Relaxed structures from a DFT study of a regular C-C bond near the interface of SiO2 on the polar faces of 4H-SiC (model 4)

They can include metastable forms and reference structures, such as a clean host or a free molecule. Learned potentials proposed many of the starting structures, and made any amorphous part.

A periodic cell (C92H8O62Si118, charge -1, net moment 1 μB), relaxed in r2SCAN:
280
Lattice="11.0972 0 0 -0.4268 11.089 0 -0.2095 -0.4619 25.8273" pbc="T T T"
C 10.21 9.21 0.549
C 8.883 4.116 0.638
C 1.643 0.389 0.704
C 9.736 1.118 0.712
C 6.71 1.912 0.679
C 0.76 3.325 0.705
C 7.174 9.958 0.68
C 4.179 10.66 0.733
C 3.767 2.57 0.822
C 5.92 4.711 0.804
C 2.945 5.528 0.771
C -0.045 6.274 0.754
C 8.044 7.027 0.783
C 5.069 7.731 0.818
C 2.181 8.556 0.757
Si 6.313 0.147 1.253
Si 0.349 1.603 1.341
Si 8.448 2.367 1.295
Si 10.592 4.564 1.339
Si 1.679 6.782 1.301
Si 9.768 7.515 1.305
Si 0.803 9.742 1.306
Si 8.918 10.455 1.256
Si 3.347 0.837 1.372
Si 2.478 3.812 1.353
Si 7.626 5.299 1.369
Si 4.643 6.001 1.359
Si 6.769 8.233 1.379
Si 5.443 3.051 1.512
Si 3.84 8.966 1.509
C 6.349 0.125 3.189
C 0.363 1.595 3.228
C 8.47 2.345 3.205
C 2.49 3.808 3.249
C 10.602 4.553 3.23
C 1.663 6.786 3.213
C 9.765 7.52 3.21
C 0.795 9.721 3.207
C 8.912 10.458 3.176
C 3.354 0.842 3.259
C 5.476 3.055 3.343
C 7.625 5.289 3.257
C 4.656 6.013 3.258
C 6.776 8.252 3.259
C 3.81 8.982 3.34
Si 9.75 1.101 3.84
Si -0.053 6.287 3.846
Si 10.184 9.235 3.847
Si 7.203 9.982 3.845
Si 1.642 0.358 3.865
Si 6.779 1.829 3.885
Si 3.759 2.569 3.91
Si 0.783 3.32 3.869
Si 8.904 4.057 3.873
Si 5.925 4.794 3.91
Si 2.932 5.537 3.864
Si 8.062 7.02 3.871
Si 5.085 7.739 3.911
Si 2.076 8.494 3.881
Si 4.229 10.723 3.893
C 1.645 0.362 5.749
C 9.751 1.101 5.736
C 2.931 5.538 5.747
C -0.057 6.279 5.736
C 10.183 9.239 5.734
C 7.201 9.983 5.739
C 6.78 1.834 5.769
C 3.775 2.573 5.778
C 0.787 3.317 5.75
C 8.906 4.052 5.757
C 5.926 4.794 5.779
C 8.056 7.016 5.754
C 5.075 7.75 5.777
C 2.072 8.498 5.756
C 4.224 10.721 5.769
Si 8.055 0.607 6.406
Si 5.07 1.349 6.418
Si 2.067 2.091 6.4
Si 10.183 2.82 6.4
Si 7.206 3.559 6.412
Si 4.21 4.302 6.396
Si 1.221 5.043 6.378
Si 9.334 5.779 6.385
Si 6.348 6.519 6.407
Si 3.358 7.263 6.391
Si 0.364 8.005 6.385
Si 8.476 8.747 6.381
Si 5.501 9.483 6.403
Si 2.508 10.226 6.392
Si 10.605 10.963 6.382
C -0.064 -0.12 8.268
C 8.052 0.61 8.301
C 5.072 1.345 8.305
C 2.072 2.099 8.28
C 10.186 2.819 8.301
C 7.208 3.561 8.304
C 4.215 4.295 8.272
C 1.223 5.043 8.259
C 9.329 5.778 8.272
C 6.337 6.52 8.284
C 3.359 7.263 8.271
C 0.363 8.007 8.274
C 8.471 8.746 8.269
C 5.501 9.483 8.292
C 2.51 10.228 8.274
Si 1.65 0.376 8.899
Si 9.753 1.093 8.945
Si 3.784 2.573 8.923
Si 0.797 3.331 8.927
Si 8.918 4.057 8.939
Si 5.916 4.791 8.915
Si 2.937 5.528 8.886
Si -0.057 6.268 8.889
Si 8.041 7.014 8.891
Si 5.061 7.762 8.919
Si 2.082 8.501 8.896
Si 10.175 9.249 8.895
Si 7.205 9.977 8.94
Si 4.217 10.706 8.942
Si 6.775 1.841 8.952
C 1.649 0.384 10.749
C 2.942 5.517 10.745
C 9.745 1.092 10.847
C 6.774 1.847 10.846
C 3.785 2.555 10.792
C 0.799 3.341 10.822
C 8.924 4.063 10.839
C 5.912 4.786 10.789
C -0.053 6.267 10.757
C 8.034 7.013 10.754
C 5.058 7.763 10.804
C 2.08 8.498 10.765
C 10.174 9.251 10.765
C 7.206 9.982 10.838
C 4.222 10.694 10.823
Si 9.757 7.51 11.33
Si 0.375 1.599 11.419
Si 2.538 3.789 11.43
Si 7.615 5.29 11.416
Si 4.631 6.031 11.396
Si 1.666 6.755 11.352
Si 6.772 8.254 11.432
Si 0.799 9.751 11.363
Si 6.337 0.118 11.486
Si 3.353 0.826 11.492
Si 8.479 2.344 11.496
Si 5.458 3.064 11.459
Si 10.633 4.577 11.502
Si 3.761 8.975 11.491
Si 8.91 10.444 11.521
C 9.742 7.491 13.144
C 1.683 6.721 13.187
C 0.771 9.743 13.193
C 3.314 0.685 13.285
C 0.361 1.598 13.273
C 2.658 3.769 13.328
C 7.603 5.297 13.296
C 4.624 6.032 13.264
C 6.781 8.247 13.323
C 6.322 0.117 13.384
C 8.449 2.358 13.416
C 5.346 3.103 13.372
C 10.67 4.589 13.506
C 3.748 8.905 13.455
C 8.909 10.414 13.55
Si 8.105 7.021 13.82
Si 1.66 0.339 13.852
C 3.898 3.057 13.915
Si 5.865 4.817 13.895
Si 2.934 5.53 13.87
Si 0.003 6.469 13.936
Si 5.094 7.696 13.932
Si 1.882 8.428 13.923
Si 10.322 9.075 13.949
Si 9.779 1.114 14.001
Si 6.695 1.866 14.003
Si 0.909 3.269 13.961
Si 8.877 4.11 14.021
Si 4.139 10.689 13.951
Si 7.123 9.95 14.062
H 3.812 2.794 14.963
C 0.364 7.995 15.163
O 8.423 6.988 15.44
O 1.448 0.371 15.511
O 5.713 4.929 15.531
O 2.822 5.52 15.51
O 10.044 1.242 15.638
O 6.899 1.921 15.637
O 0.94 2.99 15.606
O 5.375 7.514 15.559
O 4.218 10.596 15.608
O 8.616 4.354 15.651
O 6.764 9.87 15.701
Si 0.48 1.512 16.152
H 0.373 8.046 16.244
Si 8.461 5.752 16.489
Si 5.633 6.223 16.518
Si 5.424 10.189 16.6
Si 2.908 5.532 17.113
Si 6.686 1.836 17.226
O 7.063 6.036 17.325
O 9.795 5.751 17.397
O 4.33 6.265 17.494
O 6.188 0.352 17.566
O 5.504 2.874 17.583
O 1.46 6.14 17.554
O 0.579 1.448 17.75
O 4.87 9.175 17.774
O 3.174 4.13 17.891
O 7.98 2.001 18.211
Si -0.018 6.226 18.229
Si 4.445 3.451 18.644
O -0.366 7.774 18.591
Si 0.232 0.887 19.212
O 10.48 10.394 19.151
Si 4.571 9.635 19.307
O 3.917 -0.253 19.448
O 3.728 2.307 19.491
O 0.055 5.254 19.548
Si -0.028 8.967 19.624
O 5.369 4.328 19.678
O 10.108 1.798 19.788
Si 8.486 1.972 19.762
O 1.575 9.021 19.764
O 5.94 10.034 20.016
O 1.571 0.949 20.128
Si 3.19 0.982 20.185
O 2.262 6.483 20.244
O 4.025 8.393 20.207
O 7.906 3.382 20.369
Si 2.526 8.039 20.629
O 7.971 0.767 20.739
Si 6.426 3.893 20.838
Si 1.091 5.467 20.752
O 8.234 9.264 20.931
O 10.573 8.51 21.102
Si 7.062 10.355 21.085
O 1.814 4.164 21.398
O 5.798 2.6 21.578
O 8.581 6.748 21.724
O 3.638 1.086 21.755
Si 9.147 8.263 21.797
O 6.541 5.139 21.865
O 0.395 6.185 22.029
O 2.139 8.225 22.211
Si 4.568 2.165 22.509
O 6.556 10.081 22.608
Si 7.488 6.103 22.74
O 3.788 3.517 22.948
Si 2.445 4.377 22.896
Si 1.386 7.031 23.029
O 2.611 5.958 23.301
O 6.633 7.377 23.364
O 9.177 8.568 23.404
Si 6.247 8.946 23.729
O 5.203 1.543 23.875
O 8.235 5.171 23.882
O 4.639 9.032 23.942
O 7.652 2.546 24.041
O 2.967 -0.347 24.136
O 0.997 1.433 24.103
O 10.119 3.251 24.087
O 1.469 3.928 24.077
O -0.024 10.062 24.069
O 0.322 7.469 24.171
Si 10.367 8.683 24.512
Si 8.65 3.728 24.574
Si 1.471 0.003 24.677
Si 0.472 2.846 24.688
Si 6.269 2.274 24.855
Si 3.465 9.623 24.87
O 7.039 9.457 25.051
O 5.742 3.835 25.211
O 2.451 8.326 25.192
H 9.533 0.667 25.44
H 2.773 5.076 25.509
H -0.258 5.794 25.487
H 7.795 6.565 25.52
H 3.622 2.12 25.556
H 4.802 7.274 25.553

A periodic cell (C92H8O62Si118, charge +2), relaxed in HSE06:
280
Lattice="11.0972 0 0 -0.4268 11.089 0 -0.2095 -0.4619 25.8273" pbc="T T T"
C 10.218 9.211 0.565
C 1.645 0.392 0.729
C 9.739 1.124 0.731
C 6.712 1.918 0.7
C 0.762 3.33 0.727
C 8.886 4.125 0.658
C 7.176 9.962 0.674
C 3.77 2.574 0.847
C 5.924 4.714 0.818
C 2.946 5.534 0.796
C -0.04 6.282 0.778
C 8.048 7.031 0.807
C 5.07 7.736 0.842
C 2.186 8.565 0.773
C 4.181 10.666 0.761
Si 6.319 0.151 1.26
Si 8.452 2.374 1.303
Si 1.683 6.792 1.317
Si 9.771 7.521 1.321
Si 0.806 9.745 1.321
Si 8.92 10.457 1.257
Si 3.349 0.841 1.388
Si 0.351 1.608 1.355
Si 2.479 3.817 1.366
Si 10.595 4.571 1.35
Si 7.628 5.305 1.386
Si 4.647 6.005 1.372
Si 6.772 8.24 1.389
Si 5.447 3.057 1.528
Si 3.843 8.971 1.528
C 6.353 0.128 3.203
C 0.365 1.599 3.246
C 8.473 2.351 3.22
C 10.604 4.559 3.247
C 1.664 6.792 3.233
C 9.766 7.525 3.231
C 0.796 9.725 3.227
C 8.912 10.46 3.188
C 3.356 0.846 3.279
C 2.491 3.813 3.268
C 7.627 5.294 3.277
C 4.658 6.017 3.276
C 6.778 8.258 3.276
C 5.479 3.06 3.364
C 3.811 8.985 3.364
Si 9.751 1.103 3.838
Si -0.051 6.292 3.849
Si 7.205 9.986 3.847
Si 1.643 0.361 3.866
Si 6.784 1.833 3.883
Si 3.76 2.573 3.911
Si 0.783 3.325 3.869
Si 8.906 4.062 3.874
Si 5.928 4.798 3.913
Si 2.933 5.543 3.864
Si 8.063 7.025 3.874
Si 5.088 7.742 3.916
Si 2.077 8.499 3.886
Si 10.184 9.24 3.85
Si 4.232 10.726 3.893
C 9.752 1.103 5.748
C 1.645 0.364 5.762
C 6.783 1.837 5.78
C 3.776 2.577 5.792
C 0.785 3.321 5.761
C 8.907 4.056 5.77
C 5.928 4.799 5.794
C 2.93 5.543 5.759
C -0.057 6.284 5.75
C 8.056 7.019 5.771
C 5.076 7.753 5.797
C 2.072 8.502 5.775
C 10.183 9.242 5.751
C 7.202 9.984 5.755
C 4.225 10.723 5.782
Si 8.057 0.608 6.397
Si 5.074 1.35 6.4
Si 2.063 2.093 6.383
Si 10.182 2.823 6.39
Si 7.207 3.563 6.402
Si 4.211 4.31 6.38
Si 1.22 5.048 6.369
Si 9.335 5.783 6.381
Si 6.35 6.523 6.405
Si 3.358 7.266 6.387
Si 0.363 8.008 6.382
Si 8.478 8.749 6.379
Si 5.501 9.487 6.4
Si 2.508 10.228 6.385
Si 10.606 10.966 6.377
C -0.062 -0.117 8.281
C 8.053 0.609 8.305
C 5.074 1.344 8.304
C 2.067 2.102 8.278
C 10.182 2.821 8.307
C 7.208 3.563 8.312
C 4.216 4.305 8.269
C 1.222 5.046 8.265
C 9.329 5.78 8.283
C 6.336 6.522 8.301
C 3.358 7.264 8.285
C 0.362 8.009 8.285
C 8.472 8.747 8.283
C 5.498 9.486 8.313
C 2.509 10.229 8.286
Si 1.652 0.379 8.874
Si 9.751 1.094 8.928
Si 6.779 1.84 8.921
Si 3.784 2.581 8.852
Si 0.79 3.335 8.899
Si 8.917 4.062 8.925
Si 5.916 4.792 8.892
Si 2.932 5.529 8.864
Si -0.059 6.271 8.878
Si 8.044 7.016 8.885
Si 5.059 7.762 8.911
Si 2.078 8.498 8.884
Si 10.177 9.25 8.888
Si 7.208 9.978 8.927
Si 4.211 10.709 8.92
C 3.787 2.576 10.737
C 1.656 0.392 10.764
C 9.741 1.09 10.844
C 6.777 1.841 10.844
C 0.79 3.341 10.821
C 8.922 4.065 10.844
C 5.907 4.784 10.804
C 2.938 5.513 10.754
C -0.053 6.268 10.761
C 8.034 7.012 10.766
C 5.054 7.766 10.821
C 2.079 8.493 10.772
C 10.182 9.256 10.777
C 7.208 9.98 10.838
C 4.208 10.706 10.854
Si 1.659 6.75 11.349
Si 9.76 7.512 11.324
Si 3.358 0.879 11.368
Si 0.355 1.605 11.398
Si 5.467 3.053 11.369
Si 2.52 3.79 11.356
Si 7.617 5.289 11.405
Si 4.622 6.033 11.382
Si 6.777 8.255 11.424
Si 0.806 9.748 11.351
Si 6.355 0.111 11.468
Si 8.488 2.346 11.48
Si 10.624 4.588 11.492
Si 3.752 8.972 11.475
Si 8.912 10.444 11.513
C 9.753 7.502 13.146
C 1.707 6.681 13.196
C 0.859 9.808 13.195
C 0.334 1.609 13.254
C 2.687 3.615 13.341
C 7.56 5.263 13.307
C 4.605 6.033 13.273
C 6.783 8.247 13.323
C 6.353 0.11 13.37
C 3.414 1.1 13.379
C 8.455 2.357 13.405
C 5.241 2.983 13.389
C 3.772 2.565 13.495
C 10.661 4.605 13.506
C 3.731 8.982 13.456
C 8.92 10.407 13.55
Si 5.807 4.772 13.811
Si 8.102 7.02 13.822
Si 1.641 0.431 13.856
Si 2.944 5.464 13.875
Si 0.007 6.479 13.937
Si 5.095 7.724 13.904
Si 1.902 8.425 13.927
Si 10.355 9.103 13.937
Si 9.772 1.1 13.999
Si 6.74 1.824 13.985
Si 0.847 3.257 13.958
Si 8.87 4.103 14.025
Si 4.206 10.759 13.964
Si 7.14 9.935 14.074
C 0.388 8.014 15.142
O 8.418 6.979 15.437
O 1.491 0.446 15.495
O 2.835 5.408 15.504
O 5.388 7.457 15.514
O 10.052 1.221 15.623
O 6.918 1.95 15.61
O 0.889 3.011 15.592
O 8.571 4.353 15.645
O 5.591 4.842 15.565
O 4.217 10.684 15.599
O 6.723 9.888 15.696
H 5.632 4.015 16.146
Si 0.466 1.534 16.171
H 0.39 8.076 16.223
Si 8.463 5.75 16.491
Si 5.585 6.288 16.577
Si 5.407 10.248 16.62
Si 2.855 5.49 17.121
Si 6.729 1.873 17.215
O 7.018 5.998 17.277
O 5.561 3.024 17.413
O 9.764 5.737 17.412
O 1.405 6.076 17.505
O 4.261 6.292 17.476
O 6.141 0.433 17.555
O 0.567 1.457 17.746
O 4.872 9.201 17.745
O 3.214 4.114 17.889
O 7.986 2.03 18.208
Si -0.044 6.205 18.259
Si 4.499 3.439 18.622
O -0.362 7.76 18.57
O -0.557 10.382 19.134
Si 0.26 0.874 19.221
O 3.882 2.177 19.335
Si 4.587 9.575 19.327
O 3.937 -0.329 19.503
O 5.437 4.288 19.633
O 0.041 5.224 19.552
Si -0.005 8.944 19.622
O 1.596 8.964 19.731
O 10.114 1.756 19.785
Si 8.499 1.958 19.78
O 5.983 9.945 19.982
O 1.63 0.986 20.073
Si 3.246 0.962 20.166
O 2.244 6.431 20.209
O 4.038 8.296 20.152
O 7.943 3.376 20.366
Si 2.534 7.981 20.608
O 7.926 0.752 20.7
Si 6.472 3.896 20.849
Si 1.076 5.436 20.767
O 8.281 9.3 20.949
O -0.511 8.492 21.086
Si 7.064 10.33 21.086
O 1.798 4.139 21.412
O 5.827 2.616 21.574
O 3.666 1.147 21.721
O 8.58 6.769 21.73
O 6.564 5.163 21.832
Si 9.167 8.273 21.812
O 0.387 6.176 22.023
O 2.154 8.185 22.179
Si 4.597 2.2 22.514
O 6.531 10.061 22.592
Si 7.492 6.12 22.747
O 3.822 3.557 22.916
Si 2.449 4.366 22.903
Si 1.383 7.018 23.02
O 2.594 5.944 23.3
O 6.629 7.383 23.369
O 9.201 8.57 23.413
Si 6.236 8.945 23.74
O 5.215 1.578 23.878
O 8.219 5.18 23.887
O 4.633 9.037 23.968
O 0.953 1.417 24.131
O 7.665 2.557 24.069
O 10.134 3.298 24.109
O 1.517 3.882 24.099
O -0.001 10.048 24.09
O 2.972 -0.332 24.165
O 0.337 7.463 24.169
Si 10.386 8.676 24.525
Si 8.655 3.747 24.589
Si 1.471 0.005 24.7
Si 0.472 2.845 24.706
Si 6.28 2.289 24.875
Si 3.462 9.631 24.897
O 7.028 9.454 25.06
O 5.751 3.841 25.246
O 2.448 8.341 25.23
H 9.54 0.676 25.46
H 2.768 5.081 25.533
H -0.251 5.809 25.511
H 7.8 6.561 25.543
H 3.631 2.121 25.581
H 4.799 7.285 25.577

A periodic cell (C92H8O62Si118, charge +1, net moment 1 μB), relaxed in HSE06:
280
Lattice="11.0972 0 0 -0.4268 11.089 0 -0.2095 -0.4619 25.8273" pbc="T T T"
C 10.214 9.21 0.568
C 1.641 0.391 0.731
C 9.735 1.123 0.733
C 6.708 1.917 0.701
C 0.758 3.329 0.728
C 8.881 4.123 0.66
C 7.172 9.96 0.679
C 3.767 2.573 0.848
C 5.919 4.713 0.82
C 2.942 5.533 0.796
C -0.044 6.281 0.779
C 8.044 7.03 0.808
C 5.067 7.736 0.843
C 2.182 8.563 0.775
C 4.177 10.664 0.762
Si 6.315 0.149 1.266
Si 8.448 2.373 1.309
Si 1.679 6.791 1.322
Si 9.767 7.519 1.326
Si 0.802 9.744 1.327
Si 8.916 10.456 1.263
Si 3.346 0.84 1.393
Si 0.347 1.607 1.36
Si 2.476 3.816 1.371
Si 10.591 4.57 1.355
Si 7.623 5.304 1.391
Si 4.643 6.004 1.377
Si 6.768 8.239 1.394
Si 5.443 3.056 1.532
Si 3.839 8.97 1.532
C 6.349 0.127 3.204
C 0.361 1.598 3.247
C 8.469 2.35 3.222
C 10.6 4.558 3.249
C 1.661 6.791 3.234
C 9.763 7.524 3.232
C 0.793 9.724 3.228
C 8.909 10.459 3.189
C 3.353 0.845 3.28
C 2.488 3.812 3.269
C 7.623 5.293 3.278
C 4.655 6.016 3.277
C 6.774 8.256 3.278
C 5.476 3.059 3.365
C 3.807 8.985 3.364
Si 9.747 1.103 3.844
Si 1.639 0.361 3.873
Si 6.779 1.832 3.891
Si 3.757 2.572 3.918
Si 0.78 3.324 3.876
Si 8.902 4.061 3.881
Si 5.924 4.797 3.92
Si 2.93 5.542 3.872
Si -0.054 6.291 3.855
Si 8.06 7.024 3.88
Si 5.084 7.741 3.921
Si 2.073 8.498 3.892
Si 10.181 9.239 3.856
Si 7.201 9.985 3.853
Si 4.228 10.726 3.901
C 9.749 1.102 5.747
C 1.643 0.364 5.763
C 6.778 1.836 5.781
C 3.773 2.576 5.792
C 0.783 3.32 5.762
C 8.903 4.055 5.77
C 5.924 4.798 5.795
C 2.928 5.542 5.76
C -0.06 6.283 5.75
C 8.053 7.019 5.77
C 5.073 7.752 5.796
C 2.069 8.501 5.774
C 10.18 9.242 5.751
C 7.199 9.984 5.754
C 4.222 10.723 5.784
Si 8.054 0.608 6.404
Si 5.069 1.35 6.412
Si 2.062 2.093 6.394
Si 10.178 2.822 6.397
Si 7.203 3.562 6.41
Si 4.208 4.307 6.391
Si 1.217 5.046 6.376
Si 9.332 5.782 6.387
Si 6.346 6.522 6.411
Si 3.355 7.265 6.393
Si 0.36 8.008 6.387
Si 8.474 8.749 6.385
Si 5.498 9.486 6.406
Si 2.506 10.228 6.392
Si 10.603 10.966 6.383
C -0.065 -0.117 8.279
C 8.051 0.608 8.305
C 5.07 1.345 8.309
C 2.066 2.102 8.282
C 10.179 2.82 8.305
C 7.204 3.562 8.312
C 4.212 4.301 8.273
C 1.218 5.045 8.265
C 9.326 5.78 8.282
C 6.333 6.522 8.299
C 3.355 7.263 8.283
C 0.359 8.008 8.284
C 8.47 8.747 8.283
C 5.496 9.485 8.31
C 2.506 10.229 8.286
Si 1.649 0.379 8.885
Si 9.75 1.094 8.934
Si 6.776 1.839 8.933
Si 3.781 2.58 8.886
Si 0.787 3.333 8.911
Si 8.914 4.06 8.93
Si 5.912 4.791 8.902
Si 2.93 5.527 8.874
Si -0.061 6.27 8.883
Si 8.04 7.015 8.888
Si 5.056 7.761 8.916
Si 2.077 8.499 8.89
Si 10.175 9.251 8.892
Si 7.204 9.978 8.933
Si 4.21 10.709 8.932
C 2.934 5.514 10.748
C 1.654 0.392 10.759
C 9.742 1.09 10.846
C 6.777 1.839 10.838
C 3.784 2.574 10.762
C 0.785 3.341 10.814
C 8.917 4.065 10.843
C 5.905 4.785 10.797
C -0.056 6.268 10.76
C 8.032 7.013 10.765
C 5.052 7.763 10.82
C 2.076 8.494 10.772
C 10.179 9.256 10.775
C 7.205 9.98 10.84
C 4.208 10.702 10.845
Si 1.661 6.748 11.348
Si 9.758 7.513 11.323
Si 3.357 0.874 11.417
Si 0.361 1.606 11.405
Si 5.467 3.052 11.415
Si 2.515 3.789 11.401
Si 7.61 5.289 11.404
Si 4.618 6.026 11.383
Si 6.772 8.255 11.425
Si 0.805 9.755 11.352
Si 6.347 0.115 11.473
Si 8.482 2.344 11.481
Si 10.623 4.583 11.492
Si 3.752 8.976 11.475
Si 8.909 10.445 11.515
C 9.749 7.507 13.143
C 1.702 6.686 13.194
C 0.852 9.807 13.195
C 0.345 1.612 13.263
C 2.657 3.644 13.33
C 7.562 5.27 13.305
C 4.601 6.023 13.275
C 6.777 8.248 13.323
C 6.342 0.118 13.378
C 3.403 1.06 13.358
C 8.458 2.359 13.405
C 5.277 2.994 13.373
C 10.654 4.608 13.503
C 3.728 8.976 13.455
C 8.917 10.411 13.548
C 3.773 2.569 13.604
Si 5.811 4.755 13.802
Si 8.099 7.023 13.816
Si 1.664 0.429 13.864
Si 2.928 5.45 13.876
Si 0.003 6.479 13.928
Si 5.086 7.716 13.9
Si 1.897 8.424 13.919
Si 10.353 9.107 13.932
Si 9.778 1.106 13.995
Si 6.732 1.846 13.986
Si 0.863 3.274 13.961
Si 8.87 4.107 14.016
Si 4.179 10.763 13.967
Si 7.131 9.944 14.069
C 0.382 8.013 15.139
O 8.416 6.986 15.435
O 1.479 0.442 15.507
O 2.844 5.447 15.515
O 5.384 7.459 15.516
O 10.043 1.22 15.625
O 6.931 1.941 15.62
O 0.874 3.02 15.602
O 8.574 4.358 15.643
O 5.591 4.849 15.569
O 4.216 10.664 15.607
O 6.731 9.884 15.699
H 5.63 4.018 16.129
Si 0.459 1.538 16.164
H 0.387 8.075 16.22
Si 8.464 5.755 16.481
Si 5.588 6.287 16.573
Si 5.412 10.24 16.615
Si 2.867 5.504 17.122
Si 6.729 1.861 17.215
O 7.023 6.003 17.279
O 5.563 3.008 17.433
O 9.765 5.746 17.41
O 1.416 6.089 17.524
O 4.276 6.294 17.494
O 6.146 0.419 17.562
O 0.553 1.461 17.747
O 4.88 9.196 17.754
O 3.215 4.124 17.895
O 7.981 2.02 18.222
Si -0.042 6.212 18.252
Si 4.497 3.442 18.621
O -0.364 7.765 18.578
O -0.567 10.387 19.144
Si 0.254 0.88 19.216
Si 4.584 9.584 19.323
O 3.869 2.195 19.355
O 3.93 -0.319 19.493
O 5.433 4.291 19.64
O 0.038 5.234 19.553
Si -0.012 8.95 19.626
O 1.589 8.974 19.746
O 10.112 1.76 19.797
Si 8.498 1.957 19.785
O 5.969 9.964 19.998
O 1.622 0.987 20.075
Si 3.238 0.967 20.164
O 2.245 6.44 20.222
O 4.033 8.313 20.163
O 7.941 3.375 20.376
Si 2.531 7.99 20.616
O 7.933 0.753 20.718
Si 6.467 3.895 20.85
Si 1.074 5.444 20.765
O 8.266 9.29 20.953
O 10.578 8.498 21.093
Si 7.059 10.334 21.094
O 1.792 4.144 21.41
O 5.823 2.615 21.578
O 3.662 1.141 21.723
O 8.578 6.766 21.737
O 6.56 5.16 21.839
Si 9.161 8.272 21.816
O 0.384 6.179 22.025
O 2.151 8.19 22.189
Si 4.591 2.196 22.512
O 6.531 10.063 22.603
Si 7.487 6.117 22.751
O 3.814 3.554 22.915
Si 2.442 4.365 22.902
Si 1.379 7.018 23.024
O 2.589 5.942 23.303
O 6.624 7.381 23.371
O 9.196 8.571 23.417
Si 6.232 8.944 23.745
O 5.208 1.578 23.88
O 8.215 5.178 23.892
O 4.628 9.036 23.969
O 0.946 1.414 24.133
O 7.659 2.556 24.07
O 10.128 3.295 24.111
O 1.508 3.879 24.094
O -0.004 10.045 24.091
O 2.967 -0.333 24.167
O 0.331 7.461 24.172
Si 10.381 8.675 24.53
Si 8.65 3.745 24.594
Si 1.466 0.003 24.704
Si 0.467 2.843 24.709
Si 6.274 2.287 24.878
Si 3.458 9.63 24.9
O 7.024 9.451 25.065
O 5.746 3.84 25.247
O 2.443 8.341 25.23
H 9.536 0.674 25.462
H 2.765 5.079 25.534
H -0.256 5.807 25.513
H 7.797 6.561 25.545
H 3.627 2.121 25.583
H 4.795 7.283 25.579
